Relaxed structures from a DFT study of Ge on Se's site in free-standing monolayer 2H-MoSe2

They can include metastable forms and reference structures, such as a clean host or a free molecule. Learned potentials proposed many of the starting structures, and made any amorphous part.

A slab (GeMo36Se71, charge +1, net moment 1 μB), relaxed in r2SCAN+rVV10:
108
Lattice="19.822 0 0 -9.911 17.1663 0 0 0 19" pbc="T T F"
Se -0.014 1.901 7.57
Se 3.296 1.925 7.685
Se 6.606 1.915 7.744
Se 13.215 1.914 7.744
Se 16.519 1.921 7.686
Se -1.675 4.78 7.66
Se 1.661 4.751 7.688
Se 4.955 4.768 7.748
Se 14.855 4.774 7.732
Se -3.312 7.639 7.727
Se 0.002 7.635 7.726
Se 3.31 7.623 7.746
Se 13.207 7.63 7.746
Se -4.957 10.489 7.742
Se -1.649 10.495 7.736
Se 1.66 10.491 7.746
Se 11.559 10.483 7.746
Se -6.603 13.338 7.727
Se 6.616 13.35 7.747
Se 9.91 13.339 7.734
Se -3.297 13.35 7.736
Se 0.008 13.355 7.748
Se -8.261 16.186 7.661
Se -4.948 16.21 7.724
Se -1.646 16.218 7.744
Se 1.658 16.218 7.75
Se 4.963 16.216 7.74
Se 8.274 16.21 7.69
Se 9.91 1.913 7.757
Se 8.256 4.77 7.759
Se 11.556 4.769 7.753
Se 6.607 7.626 7.76
Se 9.905 7.626 7.759
Se 4.961 10.486 7.76
Se 8.257 10.484 7.755
Se 3.313 13.353 7.751
Mo 3.26 0.009 9.341
Mo 0.054 0.07 9.285
Mo 1.547 2.792 9.283
Mo -1.576 2.87 9.285
Mo -0.016 5.678 9.343
Mo 6.602 0.005 9.394
Mo 9.914 0.002 9.408
Mo 13.228 0.009 9.401
Mo 16.561 0.027 9.359
Mo 4.925 2.852 9.389
Mo 8.25 2.863 9.414
Mo 11.569 2.865 9.412
Mo 14.89 2.866 9.382
Mo -3.294 5.717 9.371
Mo 3.281 5.698 9.391
Mo 6.601 5.718 9.415
Mo 9.908 5.72 9.418
Mo 13.213 5.725 9.403
Mo -1.656 8.578 9.386
Mo 1.653 8.574 9.396
Mo 4.952 8.573 9.416
Mo 8.256 8.581 9.419
Mo 11.562 8.582 9.411
Mo 14.866 8.58 9.399
Mo -3.302 11.444 9.396
Mo 0.003 11.44 9.4
Mo 3.308 11.444 9.41
Mo 6.615 11.449 9.414
Mo 9.913 11.442 9.405
Mo 13.212 11.445 9.399
Mo -8.256 14.317 9.371
Mo -4.961 14.303 9.385
Mo -1.653 14.308 9.399
Mo 1.661 14.31 9.407
Mo 4.971 14.312 9.403
Mo 8.277 14.325 9.385
Se 3.202 1.889 11.001
Se 16.615 1.926 11.004
Se -1.626 4.724 11.01
Se 1.585 4.682 11
Se 14.883 4.769 11.042
Se -3.296 7.616 11.045
Se -0.005 7.589 11.024
Se -6.613 13.364 11.045
Se 9.921 13.367 11.045
Se -4.991 16.227 11.022
Se 4.998 16.238 11.038
Se -8.279 16.258 11.01
Se 8.327 16.295 11.002
Se 6.579 1.903 11.058
Se 9.912 1.908 11.068
Se 13.245 1.914 11.057
Se 4.932 4.753 11.056
Se 8.253 4.765 11.076
Se 11.569 4.769 11.071
Se 3.286 7.604 11.059
Se 6.602 7.624 11.077
Se 9.912 7.629 11.075
Se 13.22 7.629 11.064
Se -4.954 10.491 11.055
Se -1.651 10.482 11.052
Se 1.65 10.481 11.06
Se 4.957 10.49 11.07
Se 8.264 10.495 11.073
Se 11.566 10.494 11.065
Se -3.31 13.356 11.051
Se 0.001 13.352 11.057
Se 3.316 13.359 11.064
Se 6.63 13.376 11.059
Se -1.66 16.215 11.058
Se 1.665 16.219 11.063
Ge -0.046 1.879 11.43

A slab (GeMo36Se71, charge +1, net moment 3 μB), relaxed in r2SCAN+rVV10:
108
Lattice="19.822 0 0 -9.911 17.1663 0 0 0 19" pbc="T T F"
Se 0.002 1.907 7.797
Se 3.316 1.91 7.81
Se 6.611 1.908 7.835
Se 9.91 1.908 7.835
Se 13.211 1.908 7.828
Se 16.508 1.91 7.803
Se -1.659 4.777 7.804
Se 1.661 4.777 7.808
Se 4.959 4.769 7.838
Se 8.26 4.769 7.834
Se 11.561 4.769 7.831
Se 14.864 4.771 7.831
Se -3.306 7.633 7.829
Se 0.001 7.627 7.836
Se 3.308 7.631 7.833
Se 6.609 7.629 7.834
Se 9.911 7.629 7.833
Se 13.213 7.63 7.831
Se -4.957 10.49 7.834
Se -1.652 10.49 7.831
Se 1.653 10.489 7.831
Se 4.957 10.488 7.835
Se 8.26 10.488 7.832
Se 11.563 10.489 7.832
Se -6.606 13.348 7.833
Se 6.607 13.346 7.829
Se 9.912 13.347 7.834
Se -3.305 13.352 7.832
Se -0.001 13.351 7.834
Se 3.305 13.35 7.829
Se -8.254 16.201 7.809
Se -4.958 16.214 7.84
Se -1.653 16.214 7.833
Se 1.651 16.213 7.829
Se 4.958 16.213 7.833
Se 8.257 16.2 7.804
Mo -1.645 2.857 9.449
Mo -0.001 0.007 9.451
Mo 3.283 0.013 9.485
Mo 6.609 0.003 9.494
Mo 9.912 -0.001 9.49
Mo 13.214 0.003 9.487
Mo 16.54 0.011 9.477
Mo 1.646 2.858 9.453
Mo 4.954 2.858 9.491
Mo 8.258 2.863 9.494
Mo 11.565 2.863 9.49
Mo 14.869 2.858 9.483
Mo -3.3 5.721 9.484
Mo 0 5.698 9.481
Mo 3.301 5.722 9.49
Mo 6.611 5.723 9.493
Mo 9.911 5.721 9.491
Mo 13.212 5.723 9.488
Mo -1.655 8.582 9.489
Mo 1.656 8.582 9.491
Mo 4.957 8.581 9.494
Mo 8.259 8.583 9.492
Mo 11.563 8.583 9.49
Mo 14.866 8.581 9.49
Mo -3.303 11.444 9.491
Mo 0.001 11.441 9.49
Mo 3.304 11.444 9.49
Mo 6.61 11.444 9.492
Mo 9.911 11.441 9.491
Mo 13.212 11.444 9.493
Mo -8.258 14.308 9.488
Mo -4.958 14.302 9.493
Mo -1.655 14.306 9.491
Mo 1.655 14.306 9.489
Mo 4.959 14.302 9.488
Mo 8.259 14.307 9.485
Se 3.287 1.908 11.145
Se 9.913 1.907 11.149
Se 13.218 1.907 11.146
Se 16.535 1.906 11.138
Se -1.645 4.754 11.14
Se 1.643 4.755 11.142
Se 4.957 4.77 11.149
Se 11.564 4.769 11.149
Se 14.866 4.769 11.142
Se -3.303 7.627 11.148
Se 0 7.617 11.139
Se 9.912 7.629 11.149
Se 13.214 7.629 11.149
Se -4.955 10.489 11.148
Se -1.651 10.489 11.149
Se 1.652 10.489 11.149
Se 4.956 10.491 11.149
Se 9.91 13.35 11.145
Se 0.001 13.351 11.146
Se 3.306 13.353 11.148
Se 6.609 13.353 11.148
Se -8.269 16.227 11.143
Se -4.966 16.218 11.143
Se 1.655 16.212 11.148
Se 4.967 16.218 11.136
Se 8.266 16.225 11.139
Ge 0.003 1.907 11.203
Se 6.607 1.907 11.153
Se 8.261 4.769 11.152
Se 3.303 7.628 11.151
Se 6.609 7.63 11.152
Se 8.26 10.489 11.151
Se 11.563 10.489 11.15
Se -6.609 13.352 11.151
Se -3.304 13.352 11.151
Se -1.651 16.212 11.151

A slab (GeMo36Se71, charge +1, net moment 1 μB), relaxed in r2SCAN+rVV10:
108
Lattice="19.822 0 0 -9.911 17.1663 0 0 0 19" pbc="T T F"
Se 16.508 1.905 7.829
Se -1.655 4.781 7.825
Se 1.665 4.805 7.813
Se 6.599 13.338 7.85
Se 8.234 16.179 7.808
Se 0.01 1.902 7.865
Se 3.303 1.908 7.87
Se 6.606 1.91 7.872
Se 9.912 1.909 7.87
Se 13.211 1.907 7.86
Se 4.965 4.77 7.859
Se 8.265 4.764 7.866
Se 11.566 4.767 7.866
Se 14.872 4.766 7.866
Se -3.306 7.634 7.858
Se -0.001 7.639 7.854
Se 3.31 7.641 7.851
Se 6.614 7.629 7.855
Se 9.919 7.624 7.862
Se 13.218 7.624 7.865
Se -4.954 10.489 7.866
Se -1.658 10.495 7.86
Se 1.646 10.499 7.85
Se 4.954 10.491 7.851
Se 8.262 10.48 7.853
Se 11.568 10.485 7.863
Se -6.607 13.347 7.867
Se 9.915 13.34 7.856
Se -3.311 13.358 7.87
Se -0.007 13.357 7.863
Se 3.294 13.351 7.851
Se -8.257 16.209 7.862
Se -4.961 16.217 7.878
Se -1.66 16.216 7.872
Se 1.643 16.217 7.862
Se 4.95 16.211 7.859
Mo 3.296 0 9.535
Mo 6.602 0.006 9.533
Mo 9.907 0.002 9.527
Mo 13.211 0.001 9.518
Mo 14.873 2.849 9.516
Mo -1.653 2.869 9.461
Mo 1.646 2.944 9.503
Mo 4.955 2.87 9.525
Mo 8.261 2.86 9.529
Mo 11.569 2.861 9.527
Mo -3.289 5.726 9.514
Mo 0.022 5.711 9.498
Mo 3.307 5.73 9.506
Mo 6.613 5.727 9.519
Mo 9.914 5.721 9.524
Mo 13.219 5.718 9.524
Mo -4.954 8.581 9.524
Mo -1.655 8.585 9.515
Mo 1.656 8.595 9.508
Mo 4.96 8.586 9.51
Mo 8.264 8.578 9.516
Mo 11.567 8.58 9.523
Mo -6.605 11.44 9.526
Mo -3.305 11.447 9.524
Mo -0.003 11.446 9.517
Mo 3.3 11.445 9.51
Mo 6.609 11.437 9.51
Mo 9.908 11.434 9.515
Mo -4.964 14.306 9.531
Mo -1.656 14.307 9.527
Mo 1.652 14.308 9.518
Mo 4.948 14.295 9.509
Mo 8.253 14.297 9.503
Mo 11.56 14.298 9.52
Mo 9.842 17.119 9.497
Mo 6.638 17.153 9.5
Ge 0.073 1.85 11.148
Se 3.283 1.927 11.177
Se 6.602 1.915 11.189
Se 9.915 1.909 11.186
Se 13.223 1.902 11.181
Se 16.555 1.895 11.155
Se -1.623 4.75 11.154
Se 1.655 4.806 11.189
Se 4.958 4.783 11.175
Se 8.261 4.771 11.183
Se 11.567 4.768 11.184
Se 14.88 4.763 11.173
Se -3.297 7.627 11.179
Se 0.005 7.626 11.16
Se 3.306 7.639 11.166
Se 6.608 7.634 11.175
Se 9.914 7.629 11.18
Se 13.218 7.625 11.183
Se -4.953 10.488 11.184
Se -1.65 10.49 11.177
Se 1.651 10.494 11.173
Se 4.955 10.491 11.168
Se 8.256 10.484 11.174
Se 11.56 10.487 11.179
Se -6.615 13.347 11.186
Se 3.302 13.349 11.173
Se 6.601 13.343 11.165
Se 9.902 13.341 11.169
Se -3.307 13.353 11.186
Se 0.002 13.351 11.178
Se -8.287 16.211 11.174
Se -4.961 16.215 11.192
Se -1.654 16.213 11.188
Se 1.652 16.212 11.18
Se 4.966 16.211 11.159
Se 8.235 16.187 11.189

A slab (GeMo36Se71, charge +1, net moment 1 μB), relaxed in HSE06:
108
Lattice="19.6876 0 0 -9.8438 17.05 0 0 0 19" pbc="T T F"
Se 3.336 1.89 7.825
Se 6.586 1.892 7.849
Se 16.359 1.891 7.839
Se -1.663 4.796 7.812
Se 1.665 4.787 7.822
Se 3.291 7.599 7.848
Se -8.162 16.053 7.815
Se 8.176 16.062 7.838
Se 9.843 1.892 7.853
Se 13.105 1.895 7.853
Se 4.93 4.74 7.865
Se 8.206 4.737 7.853
Se 11.478 4.736 7.854
Se 14.751 4.745 7.858
Se -3.291 7.598 7.85
Se 0.002 7.58 7.865
Se 6.566 7.579 7.853
Se 9.841 7.575 7.852
Se 13.118 7.582 7.851
Se -4.92 10.42 7.852
Se -1.639 10.425 7.851
Se 1.643 10.424 7.854
Se 4.92 10.419 7.853
Se 8.201 10.412 7.854
Se 11.485 10.411 7.851
Se -6.55 13.242 7.852
Se 6.554 13.243 7.853
Se 9.845 13.242 7.857
Se -3.275 13.26 7.852
Se 0.002 13.262 7.855
Se 3.281 13.262 7.856
Se -4.918 16.102 7.866
Se -1.636 16.102 7.855
Se 1.641 16.102 7.857
Se 4.917 16.099 7.86
Se 0 1.893 8.019
Mo 3.265 -0.001 9.507
Mo 6.574 0.005 9.507
Mo 9.846 0 9.508
Mo 13.123 0.004 9.509
Mo 4.953 2.825 9.504
Mo 8.211 2.842 9.508
Mo 11.474 2.841 9.508
Mo 14.736 2.84 9.506
Mo 1.798 2.937 9.486
Mo 17.899 2.967 9.494
Mo -3.289 5.707 9.502
Mo -0.008 5.667 9.505
Mo 3.282 5.718 9.503
Mo 6.572 5.688 9.506
Mo 9.843 5.684 9.506
Mo 13.115 5.691 9.505
Mo -1.648 8.536 9.504
Mo 1.652 8.533 9.506
Mo 4.927 8.531 9.507
Mo 8.204 8.522 9.505
Mo 11.48 8.522 9.504
Mo 14.759 8.531 9.504
Mo -3.279 11.368 9.505
Mo 0.001 11.368 9.506
Mo 3.283 11.368 9.507
Mo 6.557 11.357 9.507
Mo 9.846 11.353 9.505
Mo 13.127 11.356 9.505
Mo -8.188 14.189 9.503
Mo -4.916 14.197 9.506
Mo -1.638 14.208 9.507
Mo 1.641 14.208 9.508
Mo 4.924 14.204 9.509
Mo 8.19 14.183 9.506
Mo 9.875 16.857 9.496
Mo 6.554 17.043 9.513
Ge -0.014 1.883 10.76
Se 4.931 4.742 11.146
Se 0.001 7.58 11.145
Se -4.919 16.101 11.147
Se 3.321 1.895 11.17
Se 6.584 1.892 11.165
Se 9.843 1.892 11.162
Se 13.106 1.897 11.164
Se 16.364 1.9 11.169
Se 8.206 4.738 11.159
Se 11.478 4.738 11.158
Se 14.75 4.749 11.151
Se -1.663 4.787 11.187
Se 1.661 4.773 11.172
Se -3.29 7.596 11.158
Se 3.29 7.598 11.164
Se 6.566 7.579 11.159
Se 9.842 7.575 11.158
Se 13.119 7.582 11.158
Se -4.92 10.42 11.158
Se -1.639 10.424 11.159
Se 1.641 10.424 11.159
Se 4.92 10.419 11.161
Se 8.202 10.411 11.158
Se 11.486 10.41 11.158
Se -6.551 13.243 11.158
Se 6.556 13.242 11.163
Se 9.847 13.239 11.153
Se -3.276 13.259 11.16
Se 0 13.261 11.158
Se 3.28 13.26 11.16
Se -8.171 16.057 11.188
Se -1.637 16.1 11.16
Se 1.64 16.101 11.16
Se 4.913 16.097 11.162
Se 8.186 16.062 11.171

A slab (GeMo36Se71, charge +1, net moment 3 μB), relaxed in HSE06:
108
Lattice="19.6876 0 0 -9.8438 17.05 0 0 0 19" pbc="T T F"
Se 0.001 1.895 7.784
Se 3.294 1.899 7.798
Se 6.567 1.897 7.829
Se 9.843 1.896 7.832
Se 13.12 1.897 7.825
Se 16.395 1.898 7.794
Se -1.65 4.745 7.795
Se 1.651 4.745 7.797
Se 4.926 4.738 7.832
Se 8.204 4.737 7.832
Se 11.482 4.738 7.829
Se 14.762 4.739 7.828
Se -3.285 7.581 7.826
Se 0.001 7.575 7.831
Se 3.286 7.581 7.828
Se 6.565 7.578 7.832
Se 9.843 7.578 7.833
Se 13.123 7.579 7.829
Se -4.923 10.419 7.832
Se -1.641 10.419 7.828
Se 1.642 10.419 7.828
Se 4.924 10.418 7.832
Se 8.204 10.417 7.831
Se 11.484 10.417 7.83
Se -6.561 13.256 7.828
Se -3.282 13.261 7.829
Se 0 13.261 7.831
Se 3.282 13.26 7.827
Se 6.563 13.255 7.826
Se 9.845 13.256 7.83
Se -8.2 16.09 7.797
Se -4.924 16.104 7.833
Se -1.641 16.104 7.829
Se 1.64 16.103 7.827
Se 4.924 16.104 7.829
Se 8.201 16.089 7.795
Mo 0 0.007 9.431
Mo -1.635 2.838 9.43
Mo 1.634 2.839 9.432
Mo 3.258 0.014 9.467
Mo 6.562 0.004 9.48
Mo 9.844 0 9.481
Mo 13.126 0.004 9.476
Mo 16.43 0.013 9.464
Mo 4.918 2.839 9.476
Mo 8.201 2.844 9.484
Mo 11.486 2.844 9.481
Mo 14.77 2.839 9.472
Mo -3.277 5.682 9.473
Mo 0 5.656 9.466
Mo 3.277 5.682 9.476
Mo 6.565 5.684 9.483
Mo 9.844 5.683 9.483
Mo 13.123 5.685 9.48
Mo -1.644 8.523 9.478
Mo 1.645 8.523 9.479
Mo 4.923 8.522 9.483
Mo 8.203 8.525 9.484
Mo 11.485 8.525 9.483
Mo 14.765 8.522 9.481
Mo -3.281 11.366 9.481
Mo 0 11.363 9.48
Mo 3.282 11.367 9.481
Mo 6.566 11.367 9.482
Mo 9.844 11.364 9.481
Mo 13.123 11.367 9.482
Mo -8.202 14.213 9.475
Mo -4.926 14.206 9.48
Mo -1.643 14.21 9.48
Mo 1.644 14.21 9.479
Mo 4.926 14.206 9.477
Mo 8.203 14.213 9.473
Se 3.263 1.894 11.122
Se 6.559 1.895 11.133
Se 9.845 1.895 11.131
Se 13.13 1.895 11.129
Se 16.424 1.893 11.118
Se -1.632 4.721 11.119
Se 1.63 4.722 11.121
Se 4.922 4.736 11.128
Se 8.204 4.737 11.135
Se 11.485 4.736 11.133
Se 14.766 4.736 11.124
Se -3.28 7.574 11.13
Se 0 7.563 11.118
Se 3.28 7.575 11.132
Se 6.563 7.578 11.135
Se 9.844 7.578 11.134
Se 13.125 7.577 11.133
Se -4.922 10.419 11.131
Se -1.64 10.417 11.131
Se 1.641 10.417 11.131
Se 4.923 10.42 11.132
Se 8.204 10.419 11.135
Se 11.484 10.419 11.134
Se -6.565 13.263 11.132
Se -3.283 13.262 11.132
Se 0.001 13.261 11.128
Se 3.284 13.263 11.13
Se 6.565 13.264 11.13
Se 9.844 13.261 11.126
Se -8.212 16.119 11.121
Se -4.935 16.11 11.12
Se -1.642 16.103 11.132
Se 1.644 16.104 11.13
Se 4.935 16.11 11.116
Se 8.21 16.118 11.119
Ge 0.001 1.894 11.216

A slab (GeMo36Se71, charge +1, net moment 1 μB), relaxed in HSE06:
108
Lattice="19.6876 0 0 -9.8438 17.05 0 0 0 19" pbc="T T F"
Se -0.011 1.887 7.563
Se -1.663 4.748 7.648
Se -8.204 16.077 7.647
Se 3.27 1.912 7.677
Se 6.559 1.904 7.734
Se 9.843 1.902 7.746
Se 13.128 1.903 7.733
Se 16.41 1.908 7.675
Se 1.652 4.719 7.675
Se 4.921 4.735 7.738
Se 8.199 4.737 7.747
Se 11.478 4.737 7.742
Se 14.756 4.74 7.722
Se -3.29 7.586 7.714
Se 0.003 7.584 7.711
Se 3.288 7.57 7.733
Se 6.562 7.573 7.747
Se 9.838 7.574 7.746
Se 13.118 7.577 7.732
Se -4.924 10.418 7.727
Se -1.638 10.424 7.721
Se 1.649 10.421 7.73
Se 4.927 10.414 7.745
Se 8.201 10.412 7.74
Se 11.481 10.412 7.732
Se -6.559 13.249 7.713
Se 9.842 13.249 7.719
Se -3.276 13.261 7.721
Se 0.007 13.266 7.733
Se 3.289 13.262 7.735
Se 6.57 13.258 7.731
Se -4.915 16.102 7.712
Se -1.636 16.11 7.731
Se 1.646 16.109 7.736
Se 4.929 16.107 7.726
Se 8.215 16.096 7.673
Mo 3.238 0.008 9.324
Mo 16.45 0.024 9.339
Mo 0.048 0.056 9.263
Mo 1.535 2.786 9.267
Mo -1.561 2.856 9.264
Mo -0.013 5.641 9.323
Mo 6.555 0.006 9.375
Mo 9.846 0.003 9.389
Mo 13.139 0.009 9.381
Mo 4.889 2.834 9.374
Mo 8.193 2.843 9.396
Mo 11.493 2.845 9.393
Mo 14.794 2.846 9.366
Mo -3.269 5.678 9.353
Mo 3.258 5.659 9.373
Mo 6.555 5.679 9.397
Mo 9.841 5.681 9.399
Mo 13.126 5.685 9.384
Mo -1.645 8.521 9.364
Mo 1.642 8.516 9.374
Mo 4.919 8.515 9.395
Mo 8.2 8.523 9.398
Mo 11.484 8.524 9.39
Mo 14.765 8.521 9.377
Mo -3.28 11.367 9.374
Mo 0.003 11.364 9.377
Mo 3.285 11.367 9.387
Mo 6.57 11.371 9.391
Mo 9.846 11.365 9.383
Mo 13.122 11.368 9.377
Mo -8.203 14.22 9.351
Mo -4.928 14.207 9.364
Mo -1.642 14.212 9.378
Mo 1.649 14.213 9.385
Mo 4.937 14.215 9.38
Mo 8.22 14.228 9.363
Se 3.176 1.876 10.978
Se 6.533 1.89 11.033
Se 9.845 1.895 11.042
Se 13.157 1.901 11.031
Se 16.51 1.91 10.979
Se -1.61 4.696 10.986
Se 1.572 4.658 10.979
Se 4.898 4.723 11.033
Se 11.492 4.737 11.045
Se 14.784 4.737 11.018
Se -0.006 7.542 10.996
Se -3.273 7.566 11.017
Se 3.263 7.555 11.032
Se 6.557 7.574 11.05
Se 9.845 7.578 11.047
Se 13.131 7.578 11.037
Se -4.92 10.42 11.026
Se -1.64 10.412 11.022
Se 1.639 10.411 11.03
Se 4.923 10.42 11.04
Se 8.207 10.425 11.043
Se 11.487 10.424 11.036
Se -6.57 13.274 11.016
Se -3.288 13.265 11.022
Se 0.001 13.261 11.028
Se 3.293 13.269 11.034
Se 6.584 13.284 11.029
Se 9.853 13.275 11.016
Se -8.225 16.148 10.985
Se -4.957 16.116 10.997
Se -1.649 16.105 11.03
Se 1.654 16.109 11.035
Se 4.963 16.126 11.01
Se 8.268 16.179 10.979
Se 8.197 4.733 11.05
Ge -0.059 1.868 11.437

A slab (GeMo36Se71), relaxed in HSE06:
108
Lattice="19.6876 0 0 -9.8438 17.05 0 0 0 19" pbc="T T F"
Se 3.336 1.887 7.826
Se 16.352 1.887 7.828
Se -1.661 4.787 7.828
Se 1.661 4.788 7.827
Se -8.169 16.059 7.827
Se 8.168 16.059 7.828
Se 6.586 1.89 7.851
Se 9.844 1.891 7.86
Se 13.103 1.89 7.853
Se 4.93 4.741 7.865
Se 8.207 4.737 7.856
Se 11.481 4.737 7.857
Se 14.758 4.74 7.867
Se -3.289 7.599 7.852
Se 0 7.581 7.869
Se 3.289 7.6 7.852
Se 6.565 7.581 7.856
Se 9.844 7.578 7.859
Se 13.123 7.581 7.857
Se -4.919 10.421 7.86
Se -1.64 10.424 7.858
Se 1.639 10.424 7.858
Se 4.919 10.421 7.86
Se 8.202 10.416 7.857
Se 11.486 10.416 7.857
Se -6.547 13.244 7.852
Se 6.547 13.244 7.852
Se -3.277 13.26 7.858
Se 0 13.261 7.862
Se 3.276 13.26 7.859
Se 9.844 13.252 7.866
Se -4.919 16.101 7.867
Se -1.637 16.099 7.858
Se 1.638 16.1 7.859
Se 4.919 16.101 7.87
Se 0 1.894 8.009
Mo 3.273 0.004 9.506
Mo 6.575 0.003 9.509
Mo 13.113 0.003 9.511
Mo 16.414 0.005 9.509
Mo 4.952 2.825 9.503
Mo 8.209 2.842 9.509
Mo 11.479 2.842 9.51
Mo 14.736 2.826 9.505
Mo 1.796 2.931 9.489
Mo 17.893 2.93 9.489
Mo -3.282 5.717 9.505
Mo 0 5.675 9.508
Mo 3.283 5.718 9.503
Mo 6.573 5.689 9.507
Mo 9.844 5.683 9.508
Mo 13.115 5.689 9.508
Mo -4.925 8.53 9.51
Mo -1.649 8.534 9.51
Mo 1.649 8.534 9.51
Mo 4.925 8.53 9.509
Mo 8.202 8.526 9.508
Mo 11.485 8.526 9.508
Mo -6.56 11.361 9.51
Mo -3.278 11.369 9.511
Mo 0 11.367 9.512
Mo 3.278 11.369 9.511
Mo 6.56 11.361 9.51
Mo 9.844 11.356 9.508
Mo -8.174 14.19 9.504
Mo -4.918 14.196 9.509
Mo -1.641 14.208 9.511
Mo 1.64 14.208 9.512
Mo 4.918 14.196 9.511
Mo 8.174 14.19 9.504
Mo 9.844 16.871 9.489
Mo 0 17.046 9.511
Ge 0.002 1.894 10.762
Se 4.93 4.741 11.145
Se 14.758 4.741 11.146
Se 0 7.58 11.15
Se 9.844 13.252 11.146
Se -4.921 16.102 11.149
Se 3.323 1.895 11.172
Se 6.581 1.892 11.165
Se 9.844 1.893 11.161
Se 13.106 1.892 11.167
Se 16.367 1.896 11.174
Se 8.206 4.738 11.16
Se 11.481 4.738 11.16
Se -1.661 4.77 11.173
Se 1.663 4.771 11.172
Se -3.288 7.595 11.166
Se 3.288 7.595 11.165
Se 6.566 7.58 11.16
Se 9.844 7.578 11.157
Se 13.122 7.58 11.16
Se -4.921 10.42 11.161
Se -1.64 10.423 11.164
Se 1.639 10.423 11.164
Se 4.92 10.42 11.161
Se 8.203 10.416 11.16
Se 11.484 10.416 11.16
Se -6.551 13.247 11.165
Se 6.551 13.246 11.166
Se -3.278 13.261 11.164
Se 0 13.261 11.161
Se 3.278 13.26 11.164
Se -8.183 16.067 11.172
Se -1.639 16.101 11.164
Se 1.638 16.1 11.164
Se 4.92 16.102 11.151
Se 8.184 16.066 11.173

A slab (GeMo36Se71, net moment 2 μB), relaxed in HSE06:
108
Lattice="19.6876 0 0 -9.8438 17.05 0 0 0 19" pbc="T T F"
Se 16.392 1.886 7.833
Se -1.642 4.754 7.83
Se 1.651 4.774 7.822
Se 8.175 16.075 7.824
Se 0.004 1.892 7.868
Se 3.289 1.894 7.856
Se 6.565 1.894 7.872
Se 9.845 1.895 7.877
Se 13.121 1.893 7.869
Se 4.929 4.738 7.864
Se 8.21 4.734 7.872
Se 11.49 4.734 7.875
Se 14.771 4.733 7.874
Se -3.283 7.582 7.868
Se -0.001 7.589 7.862
Se 3.287 7.591 7.857
Se 6.568 7.578 7.864
Se 9.85 7.574 7.872
Se 13.129 7.575 7.875
Se -4.922 10.419 7.877
Se -1.645 10.425 7.871
Se 1.637 10.428 7.863
Se 4.92 10.421 7.862
Se 8.206 10.414 7.864
Se 11.489 10.415 7.872
Se 6.554 13.25 7.858
Se -6.561 13.258 7.873
Se -3.286 13.265 7.877
Se -0.007 13.266 7.873
Se 3.272 13.261 7.863
Se 9.846 13.254 7.864
Se -8.198 16.095 7.856
Se -4.929 16.107 7.88
Se -1.646 16.105 7.877
Se 1.634 16.105 7.872
Se 4.912 16.099 7.864
Mo 3.267 0.007 9.521
Mo 6.558 0.004 9.527
Mo 9.841 0 9.527
Mo 13.122 0.001 9.519
Mo 4.923 2.845 9.514
Mo 8.203 2.842 9.525
Mo 11.489 2.84 9.526
Mo 14.772 2.829 9.514
Mo 1.65 2.904 9.486
Mo 18.032 2.853 9.456
Mo -3.266 5.685 9.513
Mo 0.022 5.679 9.498
Mo 3.282 5.695 9.503
Mo 6.567 5.686 9.516
Mo 9.848 5.681 9.524
Mo 13.131 5.68 9.525
Mo -4.919 8.522 9.526
Mo -1.643 8.528 9.517
Mo 1.644 8.534 9.509
Mo 4.925 8.528 9.512
Mo 8.206 8.523 9.517
Mo 11.489 8.522 9.524
Mo -6.563 11.366 9.526
Mo -3.283 11.369 9.526
Mo -0.002 11.369 9.52
Mo 3.278 11.369 9.514
Mo 6.562 11.362 9.512
Mo 9.843 11.361 9.517
Mo -4.927 14.21 9.527
Mo -1.645 14.211 9.527
Mo 1.638 14.209 9.521
Mo 4.916 14.201 9.511
Mo 8.194 14.201 9.504
Mo 11.482 14.205 9.515
Mo 6.578 17.033 9.5
Mo 9.797 17.009 9.487
Se 16.442 1.882 11.147
Se -1.611 4.715 11.147
Ge 0.075 1.848 11.153
Se 3.264 1.913 11.162
Se 6.556 1.9 11.174
Se 9.845 1.895 11.176
Se 13.134 1.891 11.172
Se 4.92 4.744 11.159
Se 8.203 4.739 11.172
Se 11.49 4.735 11.175
Se 14.781 4.728 11.163
Se 1.643 4.759 11.168
Se -3.273 7.572 11.171
Se 0.005 7.575 11.154
Se 3.283 7.584 11.159
Se 6.563 7.58 11.166
Se 9.845 7.577 11.172
Se 13.129 7.574 11.175
Se -4.922 10.418 11.176
Se -1.639 10.419 11.172
Se 1.641 10.421 11.166
Se 4.921 10.42 11.163
Se 8.201 10.418 11.166
Se 11.482 10.418 11.172
Se -6.569 13.263 11.175
Se -3.286 13.264 11.178
Se -0.001 13.262 11.172
Se 3.28 13.26 11.167
Se 6.558 13.256 11.16
Se 9.837 13.258 11.16
Se -8.227 16.107 11.163
Se -4.935 16.11 11.171
Se -1.645 16.105 11.178
Se 1.641 16.102 11.173
Se 4.927 16.1 11.156
Se 8.186 16.088 11.17
